Relaxed structures from a DFT study of Te on S's site in free-standing monolayer GaS

They can include metastable forms and reference structures, such as a clean host or a free molecule. Learned potentials proposed many of the starting structures, and made any amorphous part.

A slab (Ga72S71Te, charge +1, net moment 1 μB), relaxed in HSE06:
144
Lattice="21.5908 0 0 -10.7954 18.6982 0 0 0 21" pbc="T T F"
S 7.205 2.066 7.942
S 10.796 2.074 7.947
S 9.008 5.189 7.931
S 12.599 5.192 7.941
S 7.209 8.318 7.932
S 10.801 8.311 7.938
S 14.395 8.311 7.94
S -5.397 11.429 7.942
S 1.795 11.435 7.946
S 5.399 11.44 7.935
S 8.999 11.433 7.944
S 12.596 11.429 7.941
S 3.586 2.064 8.001
S 14.395 2.075 7.952
S 18.002 2.081 8.009
S -1.81 5.179 7.994
S 16.191 5.192 7.955
S -3.602 8.311 7.952
S -0.013 8.31 7.963
S 3.597 8.333 8.047
S -1.802 11.429 7.955
S -7.196 14.544 7.952
S -3.601 14.544 7.953
S -0.001 14.545 7.952
S 3.6 14.545 7.959
S 7.197 14.548 7.954
S 10.796 14.545 7.956
S -9.008 17.662 8.006
S -5.402 17.657 7.972
S -1.8 17.657 7.954
S 1.802 17.659 7.954
S 5.405 17.664 7.973
S 9.003 17.665 8.008
S -0.012 2.068 8.065
S 1.778 5.171 8.109
S 5.416 5.182 8.053
Ga 14.393 0.001 9.028
Ga 5.419 3.05 9.036
Ga 9.006 3.113 9.011
Ga 12.596 3.116 9.012
Ga 16.177 3.121 9.033
Ga 3.607 6.241 8.968
Ga 10.81 6.236 9.005
Ga 14.391 6.238 9.012
Ga 17.968 6.243 9.031
Ga 7.267 6.263 9.017
Ga -1.824 9.362 9.026
Ga 1.745 9.391 9.033
Ga 5.457 9.394 9.018
Ga 9.019 9.361 9.006
Ga 12.601 9.354 9.006
Ga 16.184 9.356 9.011
Ga -7.196 12.463 9.011
Ga -3.607 12.468 9.017
Ga -0.009 12.476 9.019
Ga 3.599 12.472 9.019
Ga 7.205 12.474 9.012
Ga 10.803 12.466 9.014
Ga -5.399 15.571 9.027
Ga -1.802 15.579 9.02
Ga 1.797 15.585 9.021
Ga 5.4 15.584 9.029
Ga 8.998 15.568 9.035
Ga 12.597 15.562 9.034
Ga -3.592 18.686 9.026
Ga 0.003 18.695 9.017
Ga 1.799 3.048 9.118
Ga 19.77 3.12 9.111
Ga -0.068 6.263 9.062
Ga -7.195 18.668 9.06
Ga 7.192 18.694 9.061
Ga 10.79 18.67 9.111
Ga 14.385 0 11.491
Ga 5.454 3.052 11.489
Ga 9.016 3.115 11.474
Ga 12.587 3.118 11.474
Ga 16.144 3.123 11.492
Ga 10.81 6.238 11.469
Ga 14.384 6.242 11.475
Ga -0.071 6.276 11.515
Ga 7.275 6.267 11.471
Ga 17.948 6.271 11.493
Ga -1.826 9.369 11.491
Ga 1.748 9.399 11.488
Ga 5.462 9.402 11.472
Ga 9.02 9.36 11.47
Ga 12.599 9.353 11.468
Ga 16.178 9.364 11.473
Ga -3.606 12.468 11.48
Ga -0.009 12.479 11.483
Ga 3.599 12.472 11.482
Ga 7.201 12.465 11.477
Ga 10.803 12.459 11.477
Ga 14.398 12.454 11.474
Ga 8.983 15.539 11.495
Ga 12.612 15.532 11.494
Ga -5.393 15.564 11.49
Ga -1.8 15.578 11.482
Ga 1.795 15.584 11.482
Ga 5.395 15.578 11.491
Ga -7.182 18.661 11.521
Ga -3.584 18.684 11.491
Ga 0.003 18.694 11.479
Ga 7.181 18.688 11.52
Ga 1.865 3.083 11.577
Ga 19.707 3.158 11.577
Ga 3.629 6.273 11.561
Ga 10.793 18.599 11.578
S 10.797 2.077 12.544
S 1.816 5.245 12.48
S 5.437 5.194 12.459
S 12.591 5.196 12.54
S 10.802 8.311 12.537
S 14.388 8.316 12.541
S 3.615 8.364 12.472
S -5.399 11.427 12.548
S 8.999 11.424 12.54
S 12.598 11.42 12.542
S 3.592 14.539 12.549
S 3.682 2.059 12.594
S 7.241 2.068 12.57
S 14.361 2.077 12.56
S 17.91 2.078 12.585
S 9.016 5.193 12.551
S 16.17 5.205 12.556
S -1.855 5.262 12.597
S -3.621 8.34 12.558
S -0.014 8.339 12.575
S 7.217 8.322 12.552
S -1.803 11.439 12.551
S 1.796 11.446 12.563
S 5.401 11.439 12.56
S -7.18 14.513 12.561
S -3.592 14.537 12.553
S -0.001 14.545 12.552
S 7.182 14.518 12.56
S 10.796 14.521 12.558
S -8.957 17.585 12.589
S -5.374 17.641 12.567
S 5.378 17.649 12.567
S 8.955 17.589 12.587
S -1.79 17.653 12.552
S 1.793 17.656 12.552
Te -0.015 2.07 13.069

A slab (Ga72S71Te), relaxed in HSE06:
144
Lattice="21.5908 0 0 -10.7954 18.6982 0 0 0 21" pbc="T T F"
S 3.589 2.081 8.018
S 7.196 2.076 7.965
S 10.796 2.075 7.957
S 14.395 2.076 7.965
S 18.003 2.081 8.018
S -1.797 5.183 8.017
S 1.797 5.184 8.018
S 5.396 5.193 7.969
S 8.996 5.193 7.956
S 12.596 5.193 7.956
S 16.195 5.193 7.97
S -3.596 8.31 7.966
S 0 8.302 7.985
S 3.596 8.31 7.966
S 7.196 8.31 7.956
S 10.796 8.31 7.95
S 14.395 8.31 7.956
S -5.395 11.428 7.957
S -1.798 11.424 7.968
S 1.798 11.424 7.968
S 5.396 11.428 7.957
S 8.996 11.428 7.956
S 12.595 11.428 7.956
S -7.196 14.545 7.965
S -3.6 14.545 7.968
S 0 14.543 7.965
S 3.6 14.545 7.968
S 7.196 14.546 7.966
S 10.796 14.546 7.97
S -9.005 17.667 8.018
S -5.405 17.664 7.985
S -1.802 17.66 7.968
S 1.802 17.66 7.968
S 5.406 17.664 7.986
S 9.004 17.667 8.017
S 0 2.078 8.089
Ga 7.198 0.002 9.039
Ga 10.796 0.001 9.029
Ga 14.393 0.002 9.039
Ga 5.409 3.121 9.045
Ga 8.999 3.117 9.023
Ga 12.592 3.117 9.023
Ga 16.182 3.12 9.045
Ga 3.608 6.241 9.045
Ga 7.199 6.234 9.025
Ga 10.796 6.234 9.018
Ga 14.392 6.234 9.025
Ga 17.983 6.24 9.045
Ga -1.801 9.349 9.039
Ga 1.801 9.349 9.039
Ga 8.997 9.349 9.018
Ga 12.594 9.349 9.018
Ga -5.399 9.351 9.023
Ga 5.399 9.351 9.023
Ga -7.196 12.463 9.023
Ga -3.599 12.465 9.029
Ga 0 12.466 9.032
Ga 3.599 12.465 9.029
Ga 7.196 12.463 9.023
Ga 10.796 12.463 9.025
Ga -5.399 15.58 9.039
Ga -1.799 15.582 9.032
Ga 1.799 15.582 9.032
Ga 5.399 15.58 9.039
Ga 8.995 15.57 9.045
Ga 12.597 15.57 9.045
Ga 3.599 -0.001 9.071
Ga 17.991 0 9.071
Ga 1.813 3.125 9.121
Ga 19.778 3.125 9.122
Ga 0 6.234 9.071
Ga 10.795 18.683 9.122
Ga 7.206 0 11.501
Ga 10.796 0 11.491
Ga 14.385 0 11.501
Ga 5.443 3.123 11.504
Ga 9.009 3.118 11.485
Ga 12.583 3.118 11.485
Ga 16.148 3.122 11.504
Ga 0 6.247 11.53
Ga 7.206 6.238 11.487
Ga 10.796 6.236 11.48
Ga 14.385 6.238 11.487
Ga 3.626 6.268 11.504
Ga 17.965 6.268 11.505
Ga 8.999 9.348 11.48
Ga 12.592 9.348 11.48
Ga -5.405 9.359 11.485
Ga -1.804 9.357 11.501
Ga 1.804 9.357 11.501
Ga 5.405 9.359 11.485
Ga -7.192 12.454 11.485
Ga -3.598 12.465 11.491
Ga 0 12.469 11.493
Ga 3.599 12.465 11.491
Ga 7.193 12.454 11.485
Ga 10.796 12.455 11.487
Ga 8.98 15.54 11.504
Ga 12.612 15.54 11.504
Ga -5.393 15.574 11.501
Ga -1.796 15.58 11.493
Ga 1.797 15.58 11.493
Ga 5.393 15.574 11.501
Ga -7.183 18.691 11.531
Ga 7.185 18.69 11.531
Ga 1.881 3.163 11.585
Ga 19.709 3.165 11.585
Ga 10.796 18.604 11.585
S 9.003 5.196 12.55
S 12.588 5.196 12.55
S 7.203 8.315 12.55
S 10.796 8.31 12.547
S 14.388 8.315 12.55
S 8.995 11.42 12.55
S 12.596 11.42 12.55
S 3.681 2.077 12.598
S 7.231 2.077 12.569
S 10.796 2.077 12.557
S 14.361 2.077 12.569
S 17.911 2.077 12.597
S 5.417 5.205 12.566
S 16.174 5.205 12.566
S -1.839 5.265 12.598
S 1.839 5.264 12.597
S -3.615 8.339 12.569
S 0 8.333 12.575
S 3.615 8.339 12.569
S -5.397 11.427 12.557
S -1.799 11.434 12.561
S 1.8 11.434 12.561
S 5.398 11.427 12.557
S -7.18 14.514 12.569
S -3.592 14.539 12.561
S 0 14.543 12.561
S 3.592 14.539 12.561
S 7.18 14.515 12.569
S 10.796 14.521 12.565
S -8.954 17.589 12.597
S -5.378 17.648 12.575
S 5.378 17.648 12.575
S 8.955 17.589 12.598
S -1.792 17.656 12.561
S 1.792 17.656 12.561
Te 0 2.078 13.05

A slab (Ga72S71Te, charge +2), relaxed in HSE06:
144
Lattice="21.5908 0 0 -10.7954 18.6982 0 0 0 21" pbc="T T F"
S 7.211 2.053 7.936
S 10.795 2.067 7.934
S 9.014 5.18 7.92
S 12.596 5.187 7.939
S -3.609 8.305 7.942
S 7.212 8.318 7.936
S 10.801 8.305 7.924
S 14.392 8.305 7.943
S -5.399 11.422 7.945
S -1.807 11.425 7.943
S 1.79 11.44 7.935
S 5.394 11.443 7.92
S 8.996 11.428 7.93
S 12.594 11.422 7.945
S -0.005 14.539 7.947
S 3.594 14.541 7.949
S -1.803 17.65 7.948
S 3.581 2.049 8.021
S -0.028 2.057 8.047
S 14.392 2.072 7.96
S 17.996 2.077 8.005
S -1.827 5.169 7.992
S 16.187 5.187 7.955
S -0.026 8.31 7.976
S -7.198 14.538 7.955
S -3.603 14.538 7.955
S 7.192 14.542 7.958
S 10.793 14.539 7.968
S -5.403 17.648 7.956
S -9.013 17.655 7.994
S 1.797 17.653 7.957
S 5.401 17.659 7.982
S 9 17.662 8.016
S 1.766 5.16 8.139
S 5.417 5.175 8.082
S 3.592 8.335 8.068
Ga 5.429 3.03 9.02
Ga 9.014 3.104 9.003
Ga 12.588 3.113 9.008
Ga 16.175 3.12 9.033
Ga 3.601 6.238 8.974
Ga 10.812 6.236 8.999
Ga 14.387 6.232 9.011
Ga 17.955 6.245 9.031
Ga -0.094 6.258 9.049
Ga 7.286 6.26 9.001
Ga 12.596 9.344 9.002
Ga 16.182 9.349 9.01
Ga -1.848 9.368 9.024
Ga 1.734 9.405 9.02
Ga 5.461 9.406 9.003
Ga 9.032 9.363 8.999
Ga -3.608 12.461 9.014
Ga -0.02 12.473 9.015
Ga 3.596 12.473 9.011
Ga 7.205 12.463 9.005
Ga 10.798 12.453 9.009
Ga 14.394 12.456 9.01
Ga -5.399 15.567 9.023
Ga -1.804 15.574 9.015
Ga 1.791 15.576 9.016
Ga 5.391 15.574 9.024
Ga 8.992 15.563 9.03
Ga 12.598 15.56 9.03
Ga -3.595 18.668 9.021
Ga -0.005 18.692 9.012
Ga 3.589 18.695 9.026
Ga 1.774 3.024 9.102
Ga 19.76 3.11 9.11
Ga -7.194 18.636 9.056
Ga 7.187 18.695 9.058
Ga 10.793 18.664 9.107
Ga 5.466 3.032 11.486
Ga 9.024 3.105 11.466
Ga 12.578 3.114 11.471
Ga 16.141 3.122 11.495
Ga 10.812 6.238 11.463
Ga 14.379 6.236 11.476
Ga -0.095 6.269 11.513
Ga 3.624 6.27 11.539
Ga 7.294 6.264 11.466
Ga 17.936 6.273 11.492
Ga 12.594 9.343 11.467
Ga -1.849 9.375 11.487
Ga 1.738 9.412 11.484
Ga 5.467 9.414 11.466
Ga 9.033 9.362 11.461
Ga 16.176 9.357 11.475
Ga 10.798 12.445 11.474
Ga 14.397 12.447 11.474
Ga -3.607 12.462 11.48
Ga -0.019 12.475 11.479
Ga 3.595 12.473 11.475
Ga 7.201 12.455 11.47
Ga 8.978 15.533 11.495
Ga 12.613 15.531 11.493
Ga -5.393 15.561 11.489
Ga -1.801 15.573 11.48
Ga 1.79 15.575 11.479
Ga 5.385 15.568 11.488
Ga -7.182 18.629 11.513
Ga -3.586 18.667 11.485
Ga -0.004 18.691 11.476
Ga 3.581 18.694 11.489
Ga 7.176 18.689 11.519
Ga 1.844 3.058 11.575
Ga 19.699 3.147 11.575
Ga 10.797 18.596 11.574
S 1.805 5.229 12.432
S 5.44 5.186 12.409
S 3.612 8.365 12.432
S 10.793 2.07 12.546
S 9.02 5.184 12.545
S 12.585 5.191 12.537
S -0.023 8.337 12.549
S 7.218 8.321 12.528
S 10.798 8.304 12.54
S 14.384 8.31 12.537
S -5.401 11.422 12.544
S 8.994 11.417 12.542
S 12.594 11.413 12.534
S -3.594 14.532 12.546
S -0.005 14.539 12.548
S 3.586 14.533 12.549
S 7.177 14.51 12.548
S 10.794 14.514 12.541
S -1.793 17.647 12.549
S 1.786 17.649 12.543
S 3.676 2.046 12.557
S 7.247 2.057 12.56
S 14.356 2.073 12.55
S 17.905 2.072 12.588
S 16.165 5.201 12.557
S -1.867 5.253 12.594
S -3.627 8.335 12.567
S -1.806 11.435 12.557
S 1.792 11.449 12.559
S 5.397 11.44 12.558
S -7.182 14.509 12.553
S -8.961 17.58 12.594
S -5.374 17.634 12.573
S 5.374 17.642 12.553
S 8.955 17.589 12.573
Te -0.028 2.061 13.08

A slab (Ga72S71Te, charge -1, net moment 1 μB), relaxed in r2SCAN+rVV10:
144
Lattice="21.4627 0 0 -10.7314 18.5873 0 0 0 21" pbc="T T F"
S 3.571 2.069 8.024
S 7.156 2.064 7.972
S 10.735 2.063 7.962
S 14.314 2.064 7.975
S 17.9 2.07 8.026
S -1.783 5.155 8.024
S 1.789 5.155 8.024
S 5.368 5.164 7.974
S 8.945 5.165 7.959
S 12.526 5.164 7.959
S 16.102 5.164 7.976
S -3.57 8.263 7.974
S 0.003 8.253 7.989
S 3.577 8.263 7.972
S 7.157 8.262 7.96
S 10.735 8.263 7.961
S 14.314 8.261 7.961
S -5.359 11.363 7.962
S -1.785 11.36 7.971
S 1.792 11.359 7.971
S 5.366 11.363 7.962
S 8.947 11.363 7.96
S 12.523 11.363 7.961
S -7.149 14.462 7.975
S -3.574 14.46 7.972
S 0.004 14.459 7.972
S 3.582 14.459 7.972
S 7.156 14.462 7.975
S 10.735 14.46 7.976
S -8.947 17.563 8.024
S -5.371 17.561 7.989
S -1.787 17.557 7.971
S 1.793 17.557 7.972
S 5.379 17.562 7.99
S 8.954 17.565 8.026
S 0.005 2.068 8.098
Ga 10.734 0.002 9.042
Ga 8.953 3.103 9.039
Ga 12.516 3.104 9.04
Ga 7.16 6.199 9.038
Ga 10.736 6.192 9.034
Ga 14.309 6.199 9.039
Ga -5.368 9.301 9.04
Ga 5.376 9.299 9.039
Ga 8.942 9.299 9.034
Ga 12.529 9.299 9.035
Ga -7.149 12.385 9.041
Ga -3.573 12.394 9.042
Ga 0.005 12.389 9.048
Ga 3.581 12.393 9.042
Ga 7.158 12.385 9.04
Ga 10.734 12.391 9.04
Ga -1.789 15.494 9.048
Ga 1.797 15.494 9.049
Ga 3.582 0.001 9.085
Ga 17.888 0.001 9.088
Ga 1.811 3.11 9.139
Ga 5.379 3.108 9.061
Ga 16.092 3.107 9.063
Ga 19.661 3.111 9.139
Ga 0.003 6.2 9.085
Ga 3.592 6.202 9.061
Ga 17.88 6.202 9.062
Ga -1.781 9.3 9.055
Ga 1.789 9.299 9.054
Ga -5.356 15.492 9.055
Ga 5.364 15.494 9.056
Ga 8.948 15.48 9.064
Ga 12.522 15.481 9.063
Ga -3.572 18.584 9.054
Ga 3.58 18.583 9.056
Ga 10.737 18.569 9.139
Ga 10.734 0.002 11.483
Ga 5.412 3.11 11.491
Ga 8.964 3.105 11.472
Ga 12.506 3.106 11.473
Ga 16.058 3.109 11.494
Ga 0.003 6.213 11.522
Ga 3.611 6.23 11.491
Ga 7.166 6.203 11.478
Ga 10.736 6.193 11.468
Ga 14.302 6.202 11.479
Ga 17.861 6.23 11.493
Ga -5.376 9.309 11.473
Ga -1.783 9.309 11.488
Ga 1.79 9.308 11.488
Ga 5.383 9.308 11.472
Ga 8.943 9.298 11.468
Ga 12.527 9.298 11.468
Ga -7.146 12.375 11.473
Ga -3.573 12.394 11.483
Ga 0.005 12.39 11.48
Ga 3.58 12.393 11.482
Ga 7.154 12.375 11.473
Ga 10.734 12.383 11.48
Ga -5.349 15.486 11.489
Ga -1.787 15.494 11.481
Ga 1.796 15.493 11.481
Ga 5.357 15.488 11.49
Ga 8.933 15.45 11.494
Ga 12.537 15.451 11.494
Ga -7.138 18.581 11.523
Ga -3.563 18.582 11.489
Ga 3.571 18.58 11.49
Ga 7.144 18.582 11.525
Ga 1.882 3.151 11.572
Ga 19.591 3.151 11.574
Ga 10.736 18.488 11.574
S 8.951 5.168 12.55
S 7.163 8.266 12.55
S 10.734 8.263 12.54
S 3.664 2.064 12.596
S 7.191 2.066 12.564
S 10.734 2.065 12.557
S 14.277 2.066 12.564
S 17.807 2.065 12.599
S -1.824 5.238 12.598
S 1.831 5.238 12.596
S 5.389 5.177 12.565
S 12.518 5.168 12.551
S 16.08 5.177 12.567
S -3.59 8.293 12.564
S 0.003 8.285 12.576
S 3.596 8.292 12.563
S 14.307 8.266 12.551
S -5.36 11.362 12.558
S -1.786 11.37 12.562
S 1.794 11.369 12.562
S 5.367 11.361 12.557
S 8.946 11.354 12.552
S 12.523 11.355 12.551
S -7.133 14.43 12.564
S 7.139 14.429 12.565
S 10.735 14.435 12.568
S -3.566 14.453 12.562
S 0.003 14.459 12.556
S 3.573 14.452 12.562
S -8.896 17.486 12.599
S -5.343 17.545 12.576
S 5.35 17.546 12.578
S 8.903 17.487 12.599
S -1.777 17.554 12.562
S 1.783 17.554 12.562
Te 0.004 2.067 13.041

A slab (Ga72S71Te, charge -1, net moment 1 μB), relaxed in r2SCAN+rVV10:
144
Lattice="21.4627 0 0 -10.7314 18.5873 0 0 0 21" pbc="T T F"
S 3.566 2.068 8.024
S 7.153 2.061 7.972
S 10.729 2.061 7.964
S 14.308 2.062 7.974
S 17.892 2.067 8.027
S -1.788 5.15 8.032
S 1.786 5.151 8.024
S 5.362 5.16 7.984
S 8.941 5.159 7.963
S 12.519 5.16 7.971
S 16.097 5.159 7.979
S -3.576 8.26 7.973
S -0.003 8.251 7.994
S 3.573 8.261 7.972
S 7.15 8.26 7.963
S 10.731 8.26 7.958
S 14.307 8.26 7.964
S -5.365 11.359 7.971
S -1.789 11.353 7.975
S 1.785 11.356 7.981
S 5.361 11.358 7.965
S 8.94 11.359 7.971
S 12.519 11.357 7.964
S -7.154 14.458 7.973
S -3.582 14.458 7.975
S 0.001 14.456 7.971
S 3.576 14.458 7.977
S 7.152 14.457 7.974
S 10.728 14.457 7.979
S -8.953 17.561 8.033
S -5.376 17.556 7.994
S -1.792 17.552 7.981
S 1.79 17.552 7.976
S 5.37 17.556 8
S 8.949 17.558 8.028
S 0 2.065 8.1
Ga 10.736 0.001 9.05
Ga 8.944 3.096 9.039
Ga 12.515 3.089 9.044
Ga 7.163 6.2 9.046
Ga 10.723 6.2 9.039
Ga 14.309 6.2 9.046
Ga 5.365 9.294 9.039
Ga 8.943 9.284 9.039
Ga 12.517 9.291 9.036
Ga 16.094 9.288 9.044
Ga -3.572 12.394 9.05
Ga 7.145 12.39 9.045
Ga 10.736 12.389 9.047
Ga 14.303 12.391 9.044
Ga 1.786 15.487 9.049
Ga 3.582 0.002 9.092
Ga 7.15 0.002 9.058
Ga 14.301 0.005 9.06
Ga 17.887 0 9.094
Ga 1.803 3.105 9.137
Ga 5.378 3.094 9.064
Ga 16.083 3.1 9.062
Ga 19.658 3.097 9.144
Ga 0.005 6.198 9.092
Ga 3.58 6.208 9.064
Ga 17.869 6.205 9.065
Ga -1.793 9.292 9.055
Ga 1.789 9.287 9.058
Ga -0.009 12.396 9.053
Ga 3.581 12.393 9.05
Ga -5.368 15.485 9.056
Ga -1.789 15.478 9.053
Ga 5.367 15.479 9.061
Ga 8.938 15.475 9.063
Ga 12.52 15.469 9.066
Ga 10.723 18.573 9.144
Ga 7.158 0.001 11.492
Ga 10.736 0.001 11.483
Ga 14.294 0.003 11.494
Ga 5.413 3.096 11.495
Ga 8.953 3.097 11.479
Ga 12.505 3.091 11.478
Ga 16.048 3.102 11.499
Ga 0.005 6.21 11.523
Ga 3.6 6.236 11.495
Ga 7.169 6.204 11.478
Ga 10.723 6.202 11.472
Ga 14.302 6.204 11.479
Ga 17.849 6.235 11.496
Ga -1.795 9.3 11.496
Ga 1.791 9.295 11.492
Ga 5.371 9.302 11.479
Ga 8.944 9.283 11.472
Ga 12.515 9.29 11.475
Ga 16.088 9.296 11.477
Ga -3.571 12.394 11.482
Ga -0.009 12.398 11.485
Ga 3.581 12.394 11.483
Ga 7.142 12.381 11.478
Ga 10.736 12.381 11.48
Ga 14.307 12.381 11.477
Ga 8.923 15.444 11.5
Ga 12.536 15.437 11.496
Ga -5.363 15.479 11.496
Ga -1.786 15.477 11.485
Ga 1.784 15.486 11.489
Ga 5.362 15.474 11.495
Ga -7.139 18.583 11.524
Ga 7.148 18.583 11.524
Ga 1.873 3.146 11.577
Ga 19.587 3.14 11.578
Ga 10.725 18.489 11.578
S 12.511 5.164 12.548
S 8.94 11.349 12.549
S 3.659 2.065 12.602
S 7.188 2.062 12.573
S 10.728 2.064 12.561
S 14.273 2.065 12.575
S 17.798 2.065 12.603
S -1.832 5.235 12.596
S 1.83 5.233 12.602
S 5.383 5.172 12.562
S 8.948 5.161 12.554
S 16.076 5.171 12.57
S -3.594 8.29 12.574
S -0.003 8.282 12.578
S 3.592 8.291 12.573
S 7.156 8.265 12.554
S 10.731 8.26 12.553
S 14.3 8.266 12.555
S 12.52 11.348 12.555
S -5.367 11.358 12.555
S -1.79 11.363 12.566
S 1.787 11.365 12.56
S 5.363 11.355 12.562
S -7.137 14.427 12.574
S 7.136 14.425 12.575
S 10.728 14.433 12.57
S -3.574 14.452 12.566
S 0.001 14.456 12.567
S 3.568 14.452 12.566
S -8.902 17.48 12.597
S -5.348 17.541 12.578
S -1.783 17.549 12.559
S 1.781 17.548 12.566
S 5.346 17.542 12.576
S 8.899 17.478 12.603
Te 0.001 2.065 13.042

A slab (Ga72S71Te, charge -1, net moment 1 μB), relaxed in r2SCAN+rVV10:
144
Lattice="21.4627 0 0 -10.7314 18.5873 0 0 0 21" pbc="T T F"
S 3.571 2.07 8.024
S 7.156 2.064 7.974
S 10.735 2.063 7.963
S 14.313 2.065 7.975
S 17.899 2.071 8.024
S -1.783 5.155 8.023
S 1.79 5.156 8.023
S 5.369 5.165 7.975
S 8.944 5.165 7.962
S 12.525 5.165 7.961
S 16.101 5.165 7.976
S -3.571 8.263 7.975
S 0.003 8.253 7.989
S 3.577 8.264 7.974
S 7.156 8.262 7.962
S 10.734 8.263 7.963
S 14.313 8.261 7.962
S -5.359 11.363 7.963
S -1.785 11.36 7.973
S 1.792 11.359 7.972
S 5.366 11.363 7.963
S 8.947 11.362 7.961
S 12.523 11.363 7.962
S -7.149 14.462 7.975
S -3.575 14.46 7.973
S 0.003 14.459 7.973
S 3.582 14.459 7.973
S 7.155 14.461 7.975
S 10.735 14.46 7.975
S -8.947 17.564 8.023
S -5.371 17.562 7.99
S -1.786 17.557 7.973
S 1.793 17.557 7.973
S 5.378 17.562 7.989
S 8.954 17.564 8.024
S 0.005 2.068 8.095
Ga 10.735 0.002 9.044
Ga 8.954 3.103 9.042
Ga 12.516 3.104 9.041
Ga 7.16 6.199 9.04
Ga 10.735 6.192 9.037
Ga 14.309 6.198 9.04
Ga -5.368 9.301 9.041
Ga 5.376 9.3 9.041
Ga 8.941 9.299 9.037
Ga 12.528 9.299 9.037
Ga -7.149 12.386 9.041
Ga -3.573 12.394 9.044
Ga 0.004 12.389 9.05
Ga 3.58 12.393 9.044
Ga 7.158 12.385 9.041
Ga 10.734 12.391 9.04
Ga -1.789 15.494 9.05
Ga 1.797 15.494 9.05
Ga 3.581 0.002 9.085
Ga 17.888 0.002 9.086
Ga 1.809 3.11 9.138
Ga 5.378 3.108 9.062
Ga 16.092 3.107 9.062
Ga 19.661 3.111 9.137
Ga 0.004 6.199 9.085
Ga 3.591 6.202 9.062
Ga 17.88 6.201 9.062
Ga -1.781 9.299 9.056
Ga 1.788 9.3 9.055
Ga -5.357 15.493 9.056
Ga 5.364 15.494 9.056
Ga 8.948 15.48 9.062
Ga 12.521 15.481 9.062
Ga -3.572 18.584 9.056
Ga 3.58 18.584 9.056
Ga 10.735 18.57 9.138
Ga 10.735 0.001 11.484
Ga 5.412 3.11 11.492
Ga 8.965 3.105 11.474
Ga 12.505 3.105 11.474
Ga 16.058 3.109 11.493
Ga 0.003 6.213 11.522
Ga 3.611 6.231 11.492
Ga 7.166 6.203 11.48
Ga 10.735 6.193 11.47
Ga 14.302 6.202 11.481
Ga 17.86 6.229 11.493
Ga -5.376 9.31 11.474
Ga -1.783 9.309 11.489
Ga 1.79 9.309 11.489
Ga 5.383 9.309 11.474
Ga 8.942 9.298 11.47
Ga 12.527 9.298 11.47
Ga -7.146 12.375 11.474
Ga -3.573 12.394 11.484
Ga 0.004 12.39 11.482
Ga 3.579 12.393 11.484
Ga 7.154 12.375 11.474
Ga 10.734 12.383 11.48
Ga 8.933 15.449 11.493
Ga -5.349 15.487 11.49
Ga -1.788 15.493 11.482
Ga 1.795 15.493 11.482
Ga 5.357 15.488 11.49
Ga 12.536 15.45 11.493
Ga -7.139 18.582 11.522
Ga -3.563 18.581 11.49
Ga 3.571 18.581 11.49
Ga 7.144 18.582 11.523
Ga 1.882 3.152 11.572
Ga 19.589 3.152 11.572
Ga 10.735 18.487 11.572
S 10.734 8.263 12.543
S 3.664 2.064 12.597
S 7.191 2.066 12.564
S 10.734 2.064 12.559
S 14.278 2.066 12.565
S 17.806 2.065 12.598
S -1.825 5.238 12.598
S 1.831 5.239 12.597
S 5.389 5.177 12.567
S 8.951 5.168 12.552
S 12.518 5.168 12.553
S 16.08 5.177 12.567
S -3.59 8.293 12.564
S 0.003 8.285 12.577
S 3.596 8.293 12.564
S 7.163 8.266 12.552
S 14.307 8.266 12.552
S -5.36 11.363 12.559
S -1.787 11.369 12.563
S 1.793 11.369 12.563
S 5.367 11.362 12.559
S 8.946 11.355 12.553
S 12.523 11.355 12.552
S -7.133 14.43 12.564
S 7.139 14.429 12.564
S 10.735 14.435 12.567
S -3.567 14.453 12.564
S 0.003 14.458 12.557
S 3.574 14.452 12.563
S -8.896 17.486 12.598
S -5.344 17.546 12.576
S 5.35 17.546 12.578
S 8.902 17.485 12.597
S -1.777 17.554 12.564
S 1.783 17.554 12.563
Te 0.003 2.067 13.039
